Relaxed structures: P42/mnm RuO2(110) on I-42d CuPN2(101)

4 cells of RuO2(110) on 4 of CuPN2(101), with [1-1-2] along [10-1]; the film is strained by +1.0% and −0.6% in the plane and −0.1% along its normal. The learned potential PET-MAD placed the film on the substrate, for up to three pairs of terminations. DFT then relaxed up to 6 Å on each side of the interface, with the rest of the substrate held and the rest of the film rigid, and the same atoms of each slab alone.

The interface (40 Cu, 80 N, 64 O, 40 P and 32 Ru atoms), relaxed in r2SCAN+rVV10:
256
Lattice="0 8.8651 0 -8.9001 0 0 0 0 46.08" pbc="T T F"
Cu -8.887 6.995 6.872
Cu -4.437 6.995 6.872
N -7.353 8.017 6.985
N -2.903 8.017 6.985
Cu -8.682 0.445 7.689
Cu -4.232 0.445 7.689
N -7.778 2.101 8.294
N -3.328 2.101 8.294
P -4.482 3.327 8.296
P -0.032 3.327 8.296
N -5.594 6.464 8.321
N -1.144 6.464 8.321
P -6.693 7.699 8.392
P -2.243 7.699 8.392
N -5.893 0.247 8.93
N -1.442 0.247 8.93
N -8.145 4.657 8.982
N -3.695 4.657 8.982
P -6.66 1.656 9.371
P -2.21 1.656 9.371
P -8.895 6.029 9.396
P -4.445 6.029 9.396
N -5.538 2.832 9.636
N -1.088 2.832 9.636
N -7.771 7.242 9.639
N -3.321 7.242 9.639
Cu -6.67 4.378 10.274
Cu -2.22 4.378 10.274
Cu -8.893 8.808 10.327
Cu -4.443 8.808 10.327
N -7.431 1.325 10.844
N -2.981 1.325 10.844
N -5.222 5.767 10.864
N -0.772 5.767 10.864
Cu -4.469 2.68 11.31
Cu -0.019 2.68 11.31
Cu -6.676 7.136 11.325
Cu -2.226 7.136 11.325
N -7.789 4.273 12.119
N -3.339 4.273 12.119
N -5.565 8.707 12.124
N -1.115 8.707 12.124
P -6.682 1.048 12.263
P -2.232 1.048 12.263
P -4.455 5.477 12.269
P -0.005 5.477 12.269
N -5.939 2.434 12.764
N -1.489 2.434 12.764
N -8.164 6.867 12.764
N -3.714 6.867 12.764
P -6.675 3.821 13.245
P -2.225 3.821 13.245
P -4.45 8.254 13.245
P 0 8.254 13.245
N -7.788 0.587 13.4
N -3.337 0.587 13.4
N -5.563 5.02 13.4
N -1.113 5.02 13.4
Cu -4.45 2.164 14.207
Cu 0 2.164 14.207
Cu -6.675 6.596 14.207
Cu -2.225 6.596 14.207
N -7.411 3.551 14.688
N -2.961 3.551 14.688
N -5.186 7.983 14.688
N -0.736 7.983 14.688
Cu -6.675 0.506 15.169
Cu -2.225 0.506 15.169
Cu -4.45 4.938 15.169
Cu 0 4.938 15.169
N -5.563 2.082 15.976
N -1.113 2.082 15.976
N -7.788 6.515 15.976
N -3.337 6.515 15.976
P -6.675 3.28 16.132
P -2.225 3.28 16.132
P -4.45 7.713 16.132
P 0 7.713 16.132
N -8.164 0.235 16.613
N -3.714 0.235 16.613
N -5.939 4.668 16.613
N -1.489 4.668 16.613
P -4.45 1.623 17.094
P 0 1.623 17.094
P -6.675 6.055 17.094
P -2.225 6.055 17.094
N -7.788 2.821 17.249
N -3.337 2.821 17.249
N -5.563 7.253 17.249
N -1.113 7.253 17.249
Cu -4.45 4.397 18.056
Cu 0 4.397 18.056
Cu -6.675 8.83 18.056
Cu -2.225 8.83 18.056
N -5.186 1.352 18.537
N -0.736 1.352 18.537
N -7.411 5.785 18.537
N -2.961 5.785 18.537
Cu -6.675 2.74 19.018
Cu -2.225 2.74 19.018
Cu -4.45 7.172 19.018
Cu 0 7.172 19.018
N -5.563 4.316 19.825
N -1.113 4.316 19.825
N -7.788 8.749 19.825
N -3.337 8.749 19.825
P -4.45 1.082 19.98
P 0 1.082 19.98
P -6.675 5.514 19.98
P -2.225 5.514 19.98
N -8.164 2.469 20.461
N -3.714 2.469 20.461
N -5.939 6.902 20.461
N -1.489 6.902 20.461
P -4.459 3.856 20.965
P -0.009 3.854 20.957
P -6.683 8.285 20.953
P -2.232 8.287 20.952
N -5.563 0.627 21.114
N -1.112 0.626 21.114
N -7.784 5.051 21.11
N -3.333 5.051 21.113
Cu -6.695 2.197 21.947
Cu -2.258 2.202 21.937
Cu -4.441 6.614 21.894
Cu 0.001 6.618 21.895
N -5.2 3.59 22.408
N -0.763 3.573 22.381
N -7.443 7.999 22.366
N -2.993 8.013 22.368
Cu -4.478 0.583 22.93
Cu -0.03 0.573 22.932
Cu -6.713 4.901 22.923
Cu -2.276 4.926 22.923
N -7.782 2.08 23.623
N -3.332 2.093 23.626
N -5.567 6.523 23.595
N -1.121 6.516 23.582
P -6.678 7.75 23.821
P -2.223 7.752 23.816
P -0.022 3.248 23.852
P -4.475 3.251 23.892
N -5.93 0.234 24.271
N -1.482 0.244 24.289
N -8.176 4.666 24.306
N -3.727 4.655 24.416
P -4.466 6.123 24.752
P -0.046 6.079 24.777
P -6.722 1.559 24.943
P -2.255 1.601 24.929
N -1.121 2.816 24.939
N -7.826 7.274 24.88
N -3.32 7.252 24.909
N -5.567 2.776 24.978
Cu -2.083 4.426 25.649
Cu -6.678 4.304 25.655
N -5.422 5.999 26.106
N -0.759 5.807 26.218
Cu -2.017 7.144 26.466
Cu -7.186 6.799 26.612
O -4.75 5.808 27.331
O -7.109 3.853 27.447
O -0.453 1.616 27.459
O -2.792 8.438 27.455
Ru -0.487 6.07 28.433
O -7.319 6.341 28.424
Ru -8.274 2.747 28.534
O -0.751 4.105 28.489
O -5.198 8.532 28.54
Ru -1.561 0.57 28.581
O -6.869 1.394 28.573
O -2.946 1.915 28.561
O -2.442 5.817 28.616
Ru -3.807 7.201 28.631
O -0.2 8.051 28.562
Ru -4.902 1.622 28.67
O -4.632 3.548 28.658
Ru -2.682 3.848 28.664
Ru -5.972 4.883 28.654
Ru -7.151 8.347 28.689
O -0.443 1.667 29.825
O -7.173 3.833 29.823
O -4.899 6.045 29.832
O -2.696 8.316 29.826
O -0.411 6.037 30.416
O -4.878 1.591 30.541
O -2.648 3.828 30.543
O -7.114 8.232 30.552
O -2.398 1.351 31.745
Ru -0.431 1.608 31.736
O -7.363 1.853 31.732
Ru -3.768 2.711 31.748
O -0.173 3.573 31.747
Ru -7.108 3.817 31.739
O -5.139 4.069 31.728
Ru -1.529 4.939 31.712
O -6.853 5.78 31.743
Ru -4.883 6.034 31.747
O -2.907 6.288 31.727
Ru -8.232 7.127 31.716
O -4.626 7.995 31.748
Ru -2.658 8.248 31.738
O -0.69 8.502 31.713
Ru -5.993 0.486 31.754
O -4.882 1.602 32.961
O -2.657 3.819 32.961
O -0.432 6.035 32.961
O -7.107 8.251 32.961
O -0.431 1.602 33.667
O -7.106 3.818 33.667
O -4.881 6.034 33.667
O -2.656 8.251 33.667
Ru -1.544 0.494 34.879
O -6.847 1.349 34.894
Ru -4.881 1.602 34.908
O -2.915 1.856 34.893
Ru -8.219 2.71 34.879
O -4.622 3.565 34.894
Ru -2.656 3.818 34.908
O -0.69 4.072 34.893
Ru -5.994 4.926 34.879
O -2.397 5.781 34.894
Ru -0.431 6.035 34.908
O -7.365 6.288 34.893
Ru -3.769 7.143 34.879
O -0.172 7.997 34.894
Ru -7.106 8.251 34.908
O -5.14 8.505 34.893
O -0.432 1.604 36.083
O -7.107 3.82 36.083
O -4.882 6.037 36.083
O -2.657 8.253 36.083
O -4.883 1.602 36.844
O -2.658 3.819 36.844
O -0.432 6.035 36.844
O -7.108 8.251 36.844
Ru -0.433 1.601 37.954
Ru -7.108 3.817 37.954
Ru -4.883 6.033 37.954
Ru -2.658 8.249 37.954
Ru -5.993 0.496 38.126
O -2.386 1.334 38.095
O -7.381 1.869 38.09
Ru -3.768 2.712 38.126
O -0.162 3.55 38.095
O -5.156 4.085 38.09
Ru -1.543 4.929 38.126
O -6.837 5.766 38.095
O -2.931 6.301 38.09
Ru -8.218 7.145 38.126
O -4.612 7.983 38.095
O -0.706 8.517 38.09
O -4.881 1.607 39.212
O -2.656 3.823 39.212
O -0.431 6.04 39.212
O -7.106 8.256 39.212

The strained slab of P42/mnm RuO2(110) alone (64 O and 32 Ru atoms), relaxed in r2SCAN+rVV10:
96
Lattice="0 8.8651 0 -8.9001 0 0 0 0 25.6" pbc="T T F"
O -0.462 1.582 6.909
O -7.137 3.798 6.91
O -4.912 6.015 6.909
O -2.687 8.231 6.91
Ru -1.572 0.472 7.978
O -6.863 1.312 8.034
O -2.958 1.847 8.038
Ru -8.247 2.688 7.978
O -4.638 3.528 8.035
O -0.733 4.064 8.038
Ru -6.022 4.905 7.978
O -2.413 5.744 8.034
O -7.408 6.28 8.038
Ru -3.797 7.121 7.978
O -0.188 7.96 8.034
O -5.183 8.496 8.038
Ru -4.91 1.579 8.183
Ru -2.685 3.796 8.183
Ru -0.46 6.012 8.183
Ru -7.135 8.228 8.183
O -0.461 1.581 9.282
O -7.136 3.797 9.282
O -4.911 6.014 9.282
O -2.686 8.23 9.282
O -4.91 1.581 10.039
O -2.686 3.798 10.039
O -0.461 6.014 10.039
O -7.136 8.23 10.039
Ru -6.024 0.474 11.245
O -2.428 1.329 11.215
Ru -0.461 1.582 11.204
O -7.394 1.835 11.216
Ru -3.799 2.69 11.245
O -0.203 3.545 11.215
Ru -7.136 3.798 11.204
O -5.169 4.051 11.216
Ru -1.574 4.907 11.245
O -6.878 5.762 11.215
Ru -4.911 6.015 11.204
O -2.944 6.268 11.216
Ru -8.249 7.123 11.245
O -4.653 7.978 11.215
Ru -2.686 8.231 11.204
O -0.719 8.484 11.216
O -4.91 1.581 12.449
O -2.685 3.798 12.449
O -0.46 6.014 12.449
O -7.135 8.23 12.449
O -0.459 1.581 13.155
O -7.134 3.797 13.155
O -4.909 6.014 13.155
O -2.684 8.23 13.155
Ru -1.573 0.473 14.367
O -6.876 1.328 14.382
Ru -4.91 1.581 14.396
O -2.944 1.835 14.381
Ru -8.248 2.689 14.367
O -4.651 3.544 14.382
Ru -2.684 3.798 14.396
O -0.719 4.051 14.381
Ru -6.022 4.905 14.367
O -2.426 5.76 14.382
Ru -0.46 6.014 14.396
O -7.394 6.268 14.381
Ru -3.797 7.122 14.367
O -0.201 7.976 14.382
Ru -7.135 8.23 14.396
O -5.169 8.484 14.381
O -0.46 1.583 15.571
O -7.135 3.799 15.571
O -4.91 6.016 15.571
O -2.685 8.232 15.571
O -4.911 1.581 16.332
O -2.686 3.798 16.332
O -0.461 6.014 16.332
O -7.136 8.23 16.332
Ru -0.462 1.58 17.442
Ru -7.137 3.796 17.442
Ru -4.912 6.012 17.442
Ru -2.687 8.229 17.442
Ru -6.021 0.475 17.614
O -2.415 1.313 17.583
O -7.41 1.848 17.578
Ru -3.796 2.692 17.614
O -0.19 3.529 17.583
O -5.184 4.064 17.578
Ru -1.571 4.908 17.614
O -6.865 5.745 17.583
O -2.959 6.28 17.578
Ru -8.246 7.124 17.614
O -4.64 7.962 17.583
O -0.734 8.496 17.578
O -4.909 1.586 18.7
O -2.684 3.802 18.7
O -0.459 6.019 18.7
O -7.134 8.235 18.7
